Relaxed structures from a DFT study of EtOH adsorbed on fluorinated rutile SnO2(110), with 4.7 terminal F and 4.7 bridging F per nm²

They can include metastable forms and reference structures, such as a clean host or a free molecule. Learned potentials proposed many of the starting structures, and made any amorphous part.

A slab (C2F24H6O85Sn48), relaxed in r2SCAN+rVV10 with the first 78 atoms held:
165
Lattice="11.7086 0 0 4.0184 10.9974 0 0 0 35" pbc="T T F"
F 2.622 1.834 5.001
F 5.241 3.667 5.001
F 7.865 5.499 5.001
F 10.487 7.33 5.001
F 13.108 9.16 5.001
F 4.019 10.996 5
F 7.162 0.92 5.77
F 9.783 2.751 5.77
F 12.404 4.586 5.769
F 3.317 6.419 5.77
F 5.939 8.251 5.77
F 8.559 10.085 5.769
Sn 11.705 0.003 6.897
Sn 2.618 1.837 6.897
Sn 5.239 3.67 6.898
Sn 7.86 5.502 6.898
Sn 10.481 7.336 6.897
Sn 13.102 9.168 6.897
O 9.626 0.186 7.003
O 4.697 1.655 7.011
O 12.247 2.019 7.004
O 7.318 3.487 7.01
O 3.159 3.853 7.006
O 9.939 5.321 7.011
O 5.781 5.686 7.006
O 12.559 7.154 7.012
O 8.402 7.519 7.005
O 3.473 8.987 7.01
O 11.023 9.352 7.005
O 6.094 10.82 7.011
Sn 5.851 0.004 7.1
Sn 8.472 1.837 7.101
Sn 11.093 3.67 7.098
Sn 13.714 5.503 7.1
Sn 4.627 7.336 7.1
Sn 7.248 9.169 7.099
O 7.161 0.921 8.353
O 9.782 2.755 8.352
O 12.402 4.587 8.352
O 3.316 6.42 8.352
O 5.937 8.254 8.352
O 8.558 10.087 8.352
O 11.704 0.006 8.982
O 2.617 1.838 8.983
O 5.239 3.671 8.984
O 7.86 5.503 8.984
O 10.481 7.336 8.983
O 13.102 9.17 8.983
Sn 1.308 0.92 10.277
Sn 3.929 2.753 10.277
Sn 6.55 4.586 10.278
Sn 9.171 6.419 10.278
Sn 11.792 8.252 10.277
Sn 14.413 10.085 10.277
O 9.217 0.771 10.363
Sn 7.162 0.921 10.416
O 5.106 1.071 10.364
O 11.839 2.604 10.364
Sn 9.783 2.753 10.415
O 7.727 2.903 10.363
O 2.751 4.437 10.364
Sn 12.404 4.586 10.414
O 10.348 4.736 10.364
O 5.373 6.27 10.362
Sn 3.317 6.42 10.415
O 12.969 6.569 10.362
O 7.994 8.103 10.363
Sn 5.938 8.252 10.415
O 3.882 8.402 10.363
O 10.614 9.936 10.362
Sn 8.559 10.085 10.415
O 6.503 10.235 10.362
O 11.706 0.004 11.594
O 2.618 1.837 11.595
O 5.239 3.671 11.595
O 7.86 5.504 11.595
O 10.482 7.336 11.595
O 13.102 9.169 11.594
O 12.396 4.582 12.45
O 3.316 6.419 12.444
O 5.942 8.255 12.446
O 7.157 0.92 12.454
O 9.785 2.759 12.454
O 8.565 10.088 12.451
Sn 2.621 1.837 13.617
Sn 5.237 3.671 13.63
Sn 7.859 5.505 13.63
Sn 10.481 7.333 13.615
O 9.645 0.161 13.659
O 4.678 1.689 13.678
O 12.269 1.98 13.719
O 7.293 3.524 13.687
O 3.182 3.821 13.668
O 9.914 5.349 13.678
Sn 13.711 5.503 13.748
O 5.804 5.652 13.676
O 12.541 7.197 13.706
O 8.425 7.486 13.669
O 3.456 9.012 13.66
Sn 13.117 9.18 13.671
O 11.055 9.318 13.722
O 6.06 10.854 13.71
Sn 15.709 10.993 13.672
Sn 5.854 0.006 13.779
Sn 8.471 1.84 13.761
Sn 11.091 3.667 13.78
Sn 4.63 7.336 13.753
Sn 7.249 9.171 13.758
O 3.328 6.398 15.035
O 5.953 8.232 15.045
O 7.17 0.932 15.066
O 9.771 2.747 15.068
O 12.406 4.607 15.053
O 8.536 10.102 15.052
O 2.646 1.871 15.669
O 5.234 3.677 15.696
O 7.851 5.506 15.695
O 10.448 7.311 15.662
O 13.169 9.217 15.759
O 15.657 10.962 15.758
Sn 1.302 0.953 16.849
Sn 11.76 8.27 16.838
Sn 6.555 4.575 16.943
O 11.869 2.633 16.97
Sn 3.931 2.768 16.959
O 10.309 4.779 17.044
Sn 9.156 6.422 16.953
O 12.949 6.619 17.006
O 8.011 8.076 17.04
O 3.881 8.414 16.962
O 10.581 9.92 16.954
O 6.465 10.273 17.022
O 9.249 0.725 17.148
Sn 7.164 0.903 17.147
O 5.079 1.122 17.051
O 7.71 2.924 17.06
O 2.78 4.426 17.085
Sn 12.388 4.622 17.138
O 5.388 6.223 17.054
Sn 3.315 6.419 17.093
Sn 5.945 8.25 17.118
Sn 8.534 10.108 17.138
Sn 9.798 2.745 17.15
Sn 14.435 10.057 17.266
F 2.602 1.851 18.24
F 10.479 7.352 18.232
F 11.784 0.322 18.297
F 5.246 3.68 18.291
F 7.844 5.504 18.285
F 12.763 9.188 18.302
F 12.412 4.637 19.041
F 3.278 6.645 19.019
F 5.912 8.219 19.026
F 8.546 10.084 19.04
F 7.124 0.888 19.053
F 9.815 2.806 19.054
H 3.405 8.357 19.31
O 14.967 9.327 19.348
H 9.295 0.425 19.963
C 14.311 9.623 20.624
C 9.998 0.093 20.729
H 10.903 0.695 20.669
H 13.404 9.021 20.688
H 15.019 9.295 21.388
H 9.521 0.287 21.691

A slab (C2F24H6O85Sn48), relaxed in r2SCAN+rVV10 with the first 78 atoms held:
165
Lattice="11.7086 0 0 4.0184 10.9974 0 0 0 35" pbc="T T F"
F 2.622 1.834 5.001
F 5.241 3.667 5.001
F 7.865 5.499 5.001
F 10.487 7.33 5.001
F 13.108 9.16 5.001
F 4.019 10.996 5
F 7.162 0.92 5.77
F 9.783 2.751 5.77
F 12.404 4.586 5.769
F 3.317 6.419 5.77
F 5.939 8.251 5.77
F 8.559 10.085 5.769
Sn 11.705 0.003 6.897
Sn 2.618 1.837 6.897
Sn 5.239 3.67 6.898
Sn 7.86 5.502 6.898
Sn 10.481 7.336 6.897
Sn 13.102 9.168 6.897
O 9.626 0.186 7.003
O 4.697 1.655 7.011
O 12.247 2.019 7.004
O 7.318 3.487 7.01
O 3.159 3.853 7.006
O 9.939 5.321 7.011
O 5.781 5.686 7.006
O 12.559 7.154 7.012
O 8.402 7.519 7.005
O 3.473 8.987 7.01
O 11.023 9.352 7.005
O 6.094 10.82 7.011
Sn 5.851 0.004 7.1
Sn 8.472 1.837 7.101
Sn 11.093 3.67 7.098
Sn 13.714 5.503 7.1
Sn 4.627 7.336 7.1
Sn 7.248 9.169 7.099
O 7.161 0.921 8.353
O 9.782 2.755 8.352
O 12.402 4.587 8.352
O 3.316 6.42 8.352
O 5.937 8.254 8.352
O 8.558 10.087 8.352
O 11.704 0.006 8.982
O 2.617 1.838 8.983
O 5.239 3.671 8.984
O 7.86 5.503 8.984
O 10.481 7.336 8.983
O 13.102 9.17 8.983
Sn 1.308 0.92 10.277
Sn 3.929 2.753 10.277
Sn 6.55 4.586 10.278
Sn 9.171 6.419 10.278
Sn 11.792 8.252 10.277
Sn 14.413 10.085 10.277
O 9.217 0.771 10.363
Sn 7.162 0.921 10.416
O 5.106 1.071 10.364
O 11.839 2.604 10.364
Sn 9.783 2.753 10.415
O 7.727 2.903 10.363
O 2.751 4.437 10.364
Sn 12.404 4.586 10.414
O 10.348 4.736 10.364
O 5.373 6.27 10.362
Sn 3.317 6.42 10.415
O 12.969 6.569 10.362
O 7.994 8.103 10.363
Sn 5.938 8.252 10.415
O 3.882 8.402 10.363
O 10.614 9.936 10.362
Sn 8.559 10.085 10.415
O 6.503 10.235 10.362
O 11.706 0.004 11.594
O 2.618 1.837 11.595
O 5.239 3.671 11.595
O 7.86 5.504 11.595
O 10.482 7.336 11.595
O 13.102 9.169 11.594
O 7.162 0.92 12.445
O 9.786 2.755 12.447
O 12.408 4.592 12.451
O 3.313 6.416 12.454
O 5.941 8.254 12.455
O 8.551 10.08 12.45
Sn 2.619 1.841 13.617
Sn 5.24 3.668 13.63
Sn 7.861 5.502 13.631
Sn 10.477 7.336 13.615
Sn 5.85 0.001 13.748
O 9.644 0.162 13.661
O 4.675 1.687 13.669
O 12.269 1.977 13.709
O 7.294 3.521 13.676
O 3.186 3.824 13.678
O 9.916 5.354 13.669
O 5.806 5.649 13.688
O 12.538 7.193 13.722
O 8.419 7.484 13.678
O 3.455 9.014 13.661
Sn 13.117 9.178 13.667
O 11.057 9.317 13.703
O 6.064 10.854 13.719
Sn 15.711 10.993 13.668
Sn 8.474 1.84 13.756
Sn 11.095 3.671 13.758
Sn 13.717 5.506 13.78
Sn 4.628 7.334 13.764
Sn 7.243 9.168 13.782
O 7.141 0.942 15.036
O 9.767 2.78 15.047
O 12.412 4.557 15.054
O 3.331 6.421 15.069
O 5.928 8.241 15.07
O 8.581 10.078 15.052
O 2.662 1.856 15.67
O 5.245 3.665 15.699
O 7.858 5.491 15.698
O 10.441 7.312 15.663
O 13.164 9.211 15.751
O 15.669 10.959 15.752
Sn 1.343 0.905 16.85
Sn 11.794 8.213 16.839
O 9.226 0.769 16.936
Sn 6.539 4.597 16.948
O 11.862 2.551 17.027
Sn 3.945 2.753 16.962
O 10.327 4.759 17.043
Sn 9.165 6.403 16.956
O 12.939 6.54 16.953
O 10.652 9.897 16.997
O 6.548 10.254 16.952
Sn 7.164 0.916 17.097
O 5.109 1.102 17.093
Sn 9.782 2.759 17.122
O 7.684 2.932 17.071
O 2.792 4.396 17.059
Sn 12.416 4.553 17.139
O 5.386 6.251 17.075
O 8.014 8.048 17.057
O 3.843 8.45 17.133
Sn 8.588 10.057 17.136
Sn 3.298 6.431 17.155
Sn 5.929 8.275 17.154
Sn 14.394 10.119 17.231
F 2.63 1.817 18.242
F 10.492 7.326 18.234
F 5.249 3.675 18.297
F 7.856 5.486 18.29
F 12.993 8.851 18.296
F 4.374 10.937 18.289
F 7.39 0.748 19.02
F 9.752 2.741 19.03
F 12.397 4.569 19.042
F 8.607 10.076 19.04
F 3.259 6.423 19.059
F 5.949 8.318 19.06
O 13.947 10.844 19.281
H 9.008 0.184 19.358
H 3.604 9.707 20.293
C 14.341 10.152 20.508
H 13.623 9.353 20.699
H 11.107 0.946 21.398
C 10.39 0.159 21.628
H 9.414 0.616 21.801
H 14.716 10.654 22.546

A slab (C2F24H6O85Sn48), relaxed in r2SCAN+rVV10 with the first 78 atoms held:
165
Lattice="11.7086 0 0 4.0184 10.9974 0 0 0 35" pbc="T T F"
F 2.622 1.834 5.001
F 5.241 3.667 5.001
F 7.865 5.499 5.001
F 10.487 7.33 5.001
F 13.108 9.16 5.001
F 4.019 10.996 5
F 7.162 0.92 5.77
F 9.783 2.751 5.77
F 12.404 4.586 5.769
F 3.317 6.419 5.77
F 5.939 8.251 5.77
F 8.559 10.085 5.769
Sn 11.705 0.003 6.897
Sn 2.618 1.837 6.897
Sn 5.239 3.67 6.898
Sn 7.86 5.502 6.898
Sn 10.481 7.336 6.897
Sn 13.102 9.168 6.897
O 9.626 0.186 7.003
O 4.697 1.655 7.011
O 12.247 2.019 7.004
O 7.318 3.487 7.01
O 3.159 3.853 7.006
O 9.939 5.321 7.011
O 5.781 5.686 7.006
O 12.559 7.154 7.012
O 8.402 7.519 7.005
O 3.473 8.987 7.01
O 11.023 9.352 7.005
O 6.094 10.82 7.011
Sn 5.851 0.004 7.1
Sn 8.472 1.837 7.101
Sn 11.093 3.67 7.098
Sn 13.714 5.503 7.1
Sn 4.627 7.336 7.1
Sn 7.248 9.169 7.099
O 7.161 0.921 8.353
O 9.782 2.755 8.352
O 12.402 4.587 8.352
O 3.316 6.42 8.352
O 5.937 8.254 8.352
O 8.558 10.087 8.352
O 11.704 0.006 8.982
O 2.617 1.838 8.983
O 5.239 3.671 8.984
O 7.86 5.503 8.984
O 10.481 7.336 8.983
O 13.102 9.17 8.983
Sn 1.308 0.92 10.277
Sn 3.929 2.753 10.277
Sn 6.55 4.586 10.278
Sn 9.171 6.419 10.278
Sn 11.792 8.252 10.277
Sn 14.413 10.085 10.277
O 9.217 0.771 10.363
Sn 7.162 0.921 10.416
O 5.106 1.071 10.364
O 11.839 2.604 10.364
Sn 9.783 2.753 10.415
O 7.727 2.903 10.363
O 2.751 4.437 10.364
Sn 12.404 4.586 10.414
O 10.348 4.736 10.364
O 5.373 6.27 10.362
Sn 3.317 6.42 10.415
O 12.969 6.569 10.362
O 7.994 8.103 10.363
Sn 5.938 8.252 10.415
O 3.882 8.402 10.363
O 10.614 9.936 10.362
Sn 8.559 10.085 10.415
O 6.503 10.235 10.362
O 11.706 0.004 11.594
O 2.618 1.837 11.595
O 5.239 3.671 11.595
O 7.86 5.504 11.595
O 10.482 7.336 11.595
O 13.102 9.169 11.594
O 7.163 0.92 12.444
O 9.791 2.759 12.449
O 8.556 10.082 12.447
O 12.403 4.582 12.454
O 3.323 6.42 12.454
O 5.933 8.249 12.452
Sn 11.706 0.007 13.615
Sn 2.619 1.835 13.63
Sn 5.242 3.668 13.63
Sn 7.857 5.503 13.617
O 9.647 0.143 13.704
O 4.674 1.688 13.675
Sn 8.477 1.837 13.746
O 12.274 1.992 13.68
O 7.297 3.52 13.666
O 3.186 3.817 13.689
O 9.918 5.361 13.719
O 5.801 5.651 13.68
O 12.542 7.179 13.659
Sn 10.496 7.345 13.671
O 8.436 7.484 13.712
O 3.444 9.02 13.72
Sn 13.09 9.157 13.669
O 11.041 9.326 13.663
O 6.071 10.852 13.668
Sn 5.848 0.003 13.755
Sn 11.097 3.674 13.78
Sn 2.009 5.501 13.761
Sn 4.625 7.334 13.78
Sn 7.247 9.167 13.759
O 7.148 0.951 15.033
O 9.782 2.733 15.05
O 8.54 10.109 15.047
O 12.417 4.593 15.067
O 3.309 6.409 15.068
O 5.961 8.236 15.056
O 0.033 0.025 15.663
O 2.632 1.83 15.696
O 5.245 3.66 15.697
O 7.832 5.467 15.67
O 10.545 7.371 15.758
O 13.044 9.116 15.754
Sn 14.446 10.067 16.84
Sn 3.924 2.763 16.946
Sn 9.177 6.379 16.85
O 10.62 9.929 16.925
O 9.242 0.724 16.992
Sn 1.325 0.915 16.953
O 11.883 2.562 17.047
Sn 6.546 4.57 16.96
O 10.319 4.7 16.958
O 8.039 8.061 17.03
O 3.915 8.418 16.97
O 6.49 10.259 17.041
Sn 7.167 0.919 17.091
O 5.095 1.118 17.069
Sn 9.802 2.716 17.134
O 7.698 2.912 17.091
O 2.767 4.414 17.062
Sn 12.39 4.597 17.148
O 5.401 6.218 17.05
O 12.94 6.618 17.145
Sn 5.966 8.229 17.141
Sn 8.559 10.086 17.122
Sn 3.315 6.436 17.152
Sn 11.765 8.279 17.249
F 7.877 5.485 18.242
F 4.019 10.987 18.233
F 2.635 1.834 18.287
F 5.231 3.663 18.294
F 10.425 6.973 18.297
F 13.409 9.18 18.3
F 7.245 0.662 19.017
F 9.78 2.703 19.038
F 5.961 8.245 19.044
F 8.562 10.118 19.03
F 12.358 4.561 19.054
F 3.359 6.439 19.057
O 11.183 8.999 19.279
H 11.233 9.975 19.352
H 12.57 6.754 20.041
C 11.236 8.361 20.595
H 10.341 7.745 20.664
H 13.387 8.176 20.722
C 12.494 7.556 20.779
H 11.159 9.176 21.316
H 12.469 7.077 21.759
